Relaxed crystal structures

Sc5PTe4 (R-3m), relaxed in r2SCAN+rVV10:
{"group": "R-3m", "cell": {"a": 4.02, "c": 50.989}, "sites": [["Sc", "3a", 0, 0, 0], ["Sc", "6c", 0, 0, 0.1918], ["Sc", "6c", 0, 0, 0.4018], ["P", "3b", 0, 0, 0.5], ["Te", "6c", 0, 0, 0.1032], ["Te", "6c", 0, 0, 0.299]]}

BiSc4Te3 (I4/mmm), relaxed in PBEsol:
{"group": "I4/mmm", "cell": {"a": 5.838, "c": 11.673}, "sites": [["Bi", "2a", 0, 0, 0], ["Sc", "4c", 0, 0.5, 0], ["Sc", "4e", 0, 0, 0.2519], ["Te", "2b", 0, 0, 0.5], ["Te", "4d", 0, 0.5, 0.25]]}

BiSc4Te3 (P63/mmc), relaxed in r2SCAN+rVV10:
{"group": "P6_3/mmc", "cell": {"a": 4.169, "c": 27.366}, "sites": [["Bi", "2a", 0, 0, 0], ["Sc", "4f", "1/3", "2/3", 0.0613], ["Sc", "4f", "1/3", "2/3", 0.1881], ["Te", "4f", "1/3", "2/3", 0.6256], ["Te", "2b", 0, 0, 0.25]]}
